Relaxed point defects in TaBO4 (I41/amd)

Each is one defect in a periodic cell, named by the atoms that it adds and removes. Nearby atoms may have rearranged, and its site needn't be the most stable one. Unless it was free, the lattice is the bulk crystal's, which may come from another functional.

One interstitial F atom (B16FO64Ta16, charge -1), loosely relaxed in r2SCAN:
97
Lattice="6.223 -6.223 5.4814 6.223 6.223 5.4814 -6.223 -6.223 5.4814" pbc="T T T"
O -0.997 -1.96 2.424
O 1.175 -1.567 2.458
B 0.047 -1.651 3.399
Ta 3.154 1.547 3.431
O 3.159 -2.671 3.815
O 3.145 -0.451 3.831
O 0.02 -0.47 4.331
O 0.073 -2.693 4.41
Ta 0 -4.676 4.777
B 3.134 -1.563 4.787
O 1.987 -4.569 5.132
O -4.204 -4.678 5.198
O -1.987 -4.672 5.192
O 4.21 -4.726 5.218
O 2.033 1.553 5.2
O 4.259 1.551 5.208
O 2.021 -1.564 5.748
O 4.241 -1.57 5.751
B 3.031 -4.671 6.138
Ta 0.006 -1.552 6.135
B -3.092 -4.677 6.159
Ta 6.234 -1.562 6.159
B 3.141 1.563 6.168
Ta 6.261 4.63 6.174
O 6.295 -3.548 6.531
O 6.318 2.616 6.513
O 0.022 -5.773 6.569
O 6.244 -5.771 6.606
O -0.008 -3.55 6.571
O 6.261 0.415 6.562
O 2.721 -5.762 7.03
O -3.081 -5.793 7.112
O -3.068 -3.569 7.13
O 3.139 -3.573 7.105
O 3.132 0.438 7.119
O 3.128 2.67 7.125
Ta -3.069 -7.789 7.507
B 0.021 -4.655 7.529
B 6.271 -4.592 7.541
Ta 3.13 -1.575 7.542
B 6.259 1.538 7.506
Ta 3.16 -7.717 7.571
O 1.113 -7.863 7.914
O -1.094 -7.775 7.934
O 1.121 -1.563 7.936
O 5.139 -1.558 7.949
O -1.099 -1.539 7.936
O 7.356 -1.572 7.958
F 4.469 -6.23 8.207
O -1.094 -4.689 8.488
O 7.396 -4.673 8.484
O 1.113 -4.599 8.503
O 5.226 -4.28 8.517
O 5.139 1.539 8.468
O 7.356 1.552 8.465
B 0.022 -7.807 8.89
Ta 3.158 -4.749 8.855
B 0.014 -1.555 8.902
B 6.257 -1.555 8.913
Ta 3.13 1.559 8.885
Ta 9.35 1.551 8.882
O 3.139 -8.891 9.319
O 3.127 -2.689 9.295
O 9.398 -2.667 9.328
O 3.132 -0.457 9.306
O 9.326 -0.444 9.316
O 2.73 -6.701 9.392
O -0.011 -8.911 9.848
O 0.021 -6.69 9.851
O -0.014 -2.661 9.864
O 6.318 -2.635 9.906
O 0.029 -0.444 9.866
O 6.261 -0.432 9.858
Ta 6.263 -4.652 10.249
Ta 0.007 -10.91 10.282
B 3.032 -7.793 10.286
Ta 0.049 -4.685 10.251
B 3.14 -1.583 10.255
B 9.367 -1.549 10.291
O 4.26 -4.758 10.646
O 2.044 -4.64 10.657
O 4.212 -7.739 11.204
O 2.031 -1.57 11.222
O 4.259 -1.569 11.212
O 8.265 -1.602 11.247
O 1.988 -7.895 11.292
O 10.48 -1.483 11.257
B 3.146 -4.692 11.613
Ta 6.268 -1.554 11.651
O 6.253 -5.795 12.04
O 6.211 -3.579 12.039
O 3.105 -5.797 12.587
O 3.176 -3.574 12.576
Ta 3.127 -7.792 13.016
B 6.238 -4.684 13.003
O 5.124 -4.701 13.968
O 7.345 -4.678 13.968

One interstitial F atom (B16FO64Ta16, charge +1), loosely relaxed in r2SCAN:
97
Lattice="6.223 -6.223 5.4814 6.223 6.223 5.4814 -6.223 -6.223 5.4814" pbc="T T T"
O -1.119 -1.553 2.511
O 1.101 -1.58 2.504
B -0.005 -1.547 3.467
Ta 3.123 1.572 3.456
O 3.126 -2.653 3.843
O 3.113 -0.426 3.847
O -0.013 -2.665 4.4
O 0.011 -0.422 4.397
Ta -0.008 -4.68 4.819
B 3.125 -1.539 4.8
O -4.272 -4.697 5.24
O -2.031 -4.683 5.22
O 2.003 -4.66 5.234
O 4.234 -4.576 5.239
O 2.009 1.579 5.24
O 4.237 1.551 5.237
O 2.02 -1.545 5.738
O 4.244 -1.534 5.767
Ta 0.011 -1.571 6.148
B -3.127 -4.666 6.193
B 3.127 -4.647 6.191
Ta 6.237 -1.513 6.205
B 3.114 1.56 6.195
Ta 6.186 4.543 6.277
O -0.007 -5.785 6.596
O -0.049 -3.583 6.551
O 6.232 -3.547 6.597
O 6.228 0.437 6.608
O 6.217 2.635 6.609
F 6.309 -5.763 6.858
O 3.145 -5.776 7.144
O -3.119 -3.545 7.138
O 3.085 0.443 7.149
O -3.143 -5.764 7.157
O 3.14 -3.556 7.155
O 3.133 2.664 7.162
B -0.01 -4.665 7.54
Ta 3.138 -1.567 7.531
Ta -3.122 -7.767 7.552
Ta 3.067 -7.783 7.573
B 6.224 1.52 7.583
B 6.239 -4.486 7.674
O 1.165 -1.86 7.828
O -1.075 -1.629 7.937
O 1.088 -7.765 7.968
O -1.131 -7.746 7.962
O 5.126 -1.563 7.969
O 7.349 -1.551 7.983
O -1.113 -4.656 8.509
O 1.11 -4.651 8.499
O 5.119 -4.593 8.545
O 5.108 1.544 8.517
O 7.335 1.55 8.524
O 7.345 -4.548 8.564
B 0.11 -1.733 8.783
B -0.024 -7.728 8.911
Ta 3.106 -4.657 8.931
B 6.231 -1.554 8.935
Ta 3.107 1.555 8.923
Ta 9.334 1.565 8.944
O 3.1 -6.657 9.34
O 9.352 -2.662 9.345
O 0.506 -0.454 9.331
O 3.099 -0.449 9.311
O 3.104 -8.886 9.355
O 3.099 -2.668 9.352
O 9.364 -0.441 9.366
O -0.033 -8.827 9.888
O 0.004 -6.634 9.877
O -0.002 -2.659 9.897
O 6.209 -2.654 9.903
O 6.212 -0.437 9.885
Ta 0.015 -10.754 10.241
B 3.111 -7.766 10.304
Ta 0.001 -4.675 10.278
Ta 6.226 -4.654 10.336
B 9.33 -1.567 10.318
B 3.077 -1.544 10.291
O 1.988 -4.667 10.716
O 4.219 -4.685 10.72
O 1.997 -7.768 11.265
O 4.225 -7.754 11.254
O 10.401 -1.654 11.332
O 8.197 -1.551 11.259
O 1.944 -1.517 11.262
O 4.187 -1.534 11.255
B 3.109 -4.669 11.677
Ta 6.202 -1.543 11.658
O 6.282 -5.782 12.116
O 6.177 -3.542 12.067
O 3.117 -5.776 12.647
O 3.1 -3.551 12.628
B 6.236 -4.633 13.032
Ta 3.137 -7.774 13.051
O 5.128 -4.649 14.002
O 7.348 -4.46 13.976
O 5.703 -6.494 15.799

One interstitial F atom (B16FO64Ta16, charge +3), loosely relaxed in r2SCAN:
97
Lattice="6.223 -6.223 5.4814 6.223 6.223 5.4814 -6.223 -6.223 5.4814" pbc="T T T"
O -1.084 -1.531 2.417
O 1.158 -1.553 2.514
B -0.001 -1.53 3.445
Ta 3.144 1.549 3.427
O 3.141 -2.65 3.853
O 3.136 -0.427 3.86
O -0.009 -2.641 4.392
O -0.001 -0.413 4.385
Ta 0.034 -4.644 4.818
B 3.123 -1.542 4.819
O -4.208 -4.658 5.207
O -1.975 -4.662 5.215
O 2.044 -4.649 5.22
O 4.287 -4.568 5.228
O 2.023 1.558 5.229
O 4.25 1.611 5.214
O 2.01 -1.537 5.771
O 4.243 -1.544 5.771
B -3.084 -4.657 6.174
B 3.149 -4.629 6.174
Ta 0.009 -1.535 6.168
Ta 6.225 -1.495 6.199
B 3.132 1.574 6.175
Ta 6.419 4.557 6.251
O 0.026 -5.76 6.593
F 6.454 -5.752 6.616
O 0.033 -3.528 6.591
O 6.259 -3.515 6.594
O 6.234 0.462 6.595
O 6.272 2.661 6.602
O -3.096 -5.774 7.138
O 3.181 -5.793 7.108
O -3.086 -3.549 7.117
O 3.142 0.469 7.14
O 3.142 2.708 7.138
O 3.118 -3.545 7.151
B 0.028 -4.644 7.542
Ta 3.131 -1.538 7.544
Ta -3.042 -7.764 7.577
Ta 3.068 -7.778 7.632
B 6.254 1.547 7.574
B 6.268 -4.402 7.68
O 7.328 -1.517 7.942
O -1.086 -7.748 7.969
O 1.128 -7.738 7.982
O -1.121 -1.569 7.985
O 1.118 -1.533 7.974
O 5.115 -1.534 7.965
O 1.144 -4.666 8.505
O -1.085 -4.63 8.505
O 5.144 -4.613 8.489
O 7.36 -4.588 8.528
O 5.139 1.575 8.51
O 7.363 1.569 8.516
B 0.012 -7.724 8.919
Ta 3.134 -4.635 8.925
B 0.008 -1.594 8.887
B 6.228 -1.526 8.923
Ta 3.163 1.553 8.921
Ta 9.35 1.583 8.921
O 3.118 -8.871 9.347
O 3.132 -6.647 9.338
O 9.165 -2.686 9.259
O 3.14 -2.649 9.334
O 9.269 -0.455 9.323
O 3.135 -0.429 9.331
O 0.027 -8.843 9.868
O 0.002 -6.634 9.878
O 0.047 -2.652 9.889
O 6.238 -2.643 9.884
O 0.069 -0.424 9.862
O 6.244 -0.419 9.881
B 9.073 -1.599 10.143
Ta 0.049 -10.747 10.242
B 3.127 -7.752 10.308
Ta 0.026 -4.677 10.276
Ta 6.25 -4.647 10.319
B 3.175 -1.539 10.277
O 2.018 -4.644 10.704
O 4.245 -4.647 10.697
O 10.417 -1.836 11.018
O 10.975 -0.612 11.057
O 4.236 -7.756 11.25
O 2.002 -7.748 11.241
O 4.262 -1.533 11.248
O 2.063 -1.541 11.262
O 8.221 -1.547 11.266
B 3.139 -4.648 11.664
Ta 6.219 -1.528 11.65
O 6.233 -5.767 12.08
O 6.245 -3.531 12.082
O 3.141 -5.756 12.624
O 3.138 -3.53 12.624
Ta 3.105 -7.766 12.993
B 6.237 -4.651 13.021
O 5.141 -4.645 13.998
O 7.357 -4.64 13.984

One interstitial F atom (B16FO64Ta16, atomic moments summing to 0.9 μB), loosely relaxed in r2SCAN:
97
Lattice="6.223 -6.223 5.4814 6.223 6.223 5.4814 -6.223 -6.223 5.4814" pbc="T T T"
O -0.993 -2.109 2.534
O 1.157 -1.542 2.457
Ta 3.126 1.553 3.423
B 0.124 -1.672 3.466
O 3.139 -2.664 3.83
O 3.142 -0.442 3.827
O -0.023 -0.497 4.339
O 0.166 -2.714 4.445
Ta 0.014 -4.694 4.798
B 3.134 -1.548 4.791
O -1.979 -4.654 5.197
O 4.227 -4.707 5.237
O -4.195 -4.646 5.179
O 2.002 -4.617 5.163
O 2.008 1.541 5.199
O 4.236 1.569 5.21
O 4.245 -1.551 5.748
O 2.022 -1.522 5.754
Ta 6.261 4.655 6.148
B -3.095 -4.662 6.154
B 3.06 -4.649 6.159
Ta 0.015 -1.561 6.168
Ta 6.236 -1.556 6.16
B 3.116 1.562 6.163
O 6.375 -5.742 6.537
O 6.307 2.639 6.541
O 0.016 -5.786 6.582
O 0 -3.562 6.587
O 6.264 -3.534 6.553
O 6.233 0.429 6.572
O -3.095 -5.781 7.108
O 2.822 -5.72 7.108
O -3.098 -3.558 7.123
O 3.115 -3.528 7.108
O 3.136 0.451 7.122
O 3.092 2.672 7.122
Ta -3.077 -7.777 7.525
Ta 3.099 -7.758 7.537
B 0.001 -4.663 7.539
B 6.274 -4.625 7.517
Ta 3.128 -1.544 7.53
B 6.26 1.54 7.524
F 4.718 -6.575 7.778
O -1.099 -7.779 7.938
O 1.112 -7.802 7.927
O -1.101 -1.559 7.944
O 5.127 -1.562 7.947
O 7.351 -1.561 7.95
O 1.123 -1.549 7.944
O -1.112 -4.678 8.494
O 7.36 -4.661 8.495
O 1.094 -4.613 8.519
O 5.145 -4.513 8.477
O 7.359 1.529 8.479
O 5.138 1.571 8.485
B 0.011 -7.784 8.899
Ta 3.1 -4.66 8.887
B 0.011 -1.55 8.9
B 6.242 -1.566 8.902
Ta 3.124 1.57 8.894
Ta 9.356 1.553 8.902
O 3.087 -8.879 9.309
O 3 -6.656 9.342
O 3.117 -2.664 9.307
O 9.356 -2.672 9.317
O 3.132 -0.437 9.312
O 9.35 -0.448 9.321
O 0.005 -8.892 9.851
O 0.022 -6.668 9.852
O 0.01 -2.657 9.87
O 6.257 -2.668 9.874
O 6.242 -0.452 9.86
O 0.011 -0.446 9.863
Ta 0.02 -10.888 10.271
B 3.089 -7.773 10.277
Ta 0.009 -4.677 10.273
Ta 6.23 -4.677 10.25
B 3.13 -1.554 10.262
B 9.359 -1.565 10.278
O 2.016 -4.655 10.678
O 4.237 -4.688 10.663
O 4.232 -7.788 11.216
O 2.018 -1.561 11.22
O 4.242 -1.558 11.222
O 8.239 -1.572 11.231
O 10.469 -1.569 11.249
O 2.003 -7.797 11.252
B 3.13 -4.673 11.634
Ta 6.235 -1.568 11.639
O 6.226 -5.791 12.037
O 6.222 -3.569 12.044
O 3.126 -5.786 12.594
O 3.141 -3.558 12.594
Ta 3.124 -7.785 13.014
B 6.23 -4.679 13.004
O 5.121 -4.68 13.972
O 7.342 -4.682 13.965

One interstitial F atom (B16FO64Ta16, charge +2, atomic moments summing to 0.9 μB), loosely relaxed in r2SCAN:
97
Lattice="6.223 -6.223 5.4814 6.223 6.223 5.4814 -6.223 -6.223 5.4814" pbc="T T T"
O 1.109 -1.553 2.514
O -1.113 -1.549 2.516
B -0.002 -1.54 3.47
Ta 3.118 1.57 3.46
O 3.144 -2.655 3.858
O 3.128 -0.427 3.851
O -0.004 -2.67 4.389
O 0.002 -0.423 4.403
Ta -0.004 -4.699 4.82
B 3.131 -1.534 4.807
O -2.038 -4.688 5.221
O 2.028 -4.675 5.229
O 2.006 1.561 5.244
O 4.239 1.559 5.243
O -4.279 -4.651 5.263
O 4.269 -4.642 5.259
O 2.022 -1.536 5.746
O 4.251 -1.528 5.777
Ta 0.004 -1.595 6.115
B -3.136 -4.663 6.201
B 3.134 -4.663 6.202
Ta 6.224 -1.463 6.231
B 3.111 1.56 6.2
Ta 6.217 4.518 6.308
O -0.029 -3.606 6.524
O 0 -5.798 6.597
O 6.221 -3.49 6.65
O 6.224 0.455 6.619
O 6.22 2.641 6.629
F 6.219 -5.737 6.808
O 3.157 -3.556 7.148
O -3.137 -3.549 7.148
O -3.147 -5.769 7.158
O 3.141 -5.773 7.158
O 3.083 0.446 7.162
O 3.129 2.676 7.156
B -0.006 -4.678 7.535
Ta 3.127 -1.567 7.542
Ta -3.098 -7.766 7.559
Ta 3.09 -7.769 7.563
B 6.221 1.526 7.604
B 6.222 -4.47 7.7
O 1.143 -1.933 7.827
O -1.116 -1.831 7.873
O -1.114 -7.73 7.958
O 1.106 -7.739 7.962
O 5.11 -1.53 7.992
O 7.339 -1.532 7.993
O -1.112 -4.647 8.505
O 1.107 -4.644 8.5
O 5.104 1.538 8.528
O 7.338 1.542 8.529
O 5.111 -4.589 8.563
O 7.335 -4.584 8.56
B 0.033 -1.928 8.724
B -0.005 -7.672 8.892
Ta 3.104 -4.654 8.938
B 6.223 -1.554 8.949
Ta 3.1 1.564 8.935
Ta 9.34 1.564 8.941
O 0.148 -0.497 9.024
O 3.088 -8.88 9.346
O 3.094 -6.653 9.339
O 3.003 -0.451 9.325
O 9.429 -0.447 9.338
O 3.108 -2.666 9.352
O 9.342 -2.664 9.351
O -0.012 -8.764 9.873
O 0.002 -6.601 9.875
O 0.002 -2.664 9.913
O 6.22 -2.662 9.907
O 6.222 -0.445 9.899
Ta -0.003 -10.595 10.307
B 3.098 -7.76 10.296
Ta -0.002 -4.678 10.281
B 3.076 -1.552 10.299
B 9.362 -1.555 10.304
O -0.063 -0.208 10.28
Ta 6.223 -4.662 10.353
O 1.982 -4.66 10.722
O 4.216 -4.673 10.728
O 4.207 -7.757 11.242
O 1.976 -7.758 11.263
O 10.478 -1.567 11.284
O 1.952 -1.55 11.273
O 4.196 -1.53 11.253
O 8.239 -1.538 11.255
B 3.108 -4.664 11.681
Ta 6.221 -1.552 11.656
O 6.239 -5.8 12.133
O 6.21 -3.549 12.09
O 3.125 -5.776 12.646
O 3.096 -3.547 12.636
Ta 3.101 -7.784 13.037
B 6.224 -4.644 13.056
O 5.121 -4.602 14.03
O 7.328 -4.542 14.028
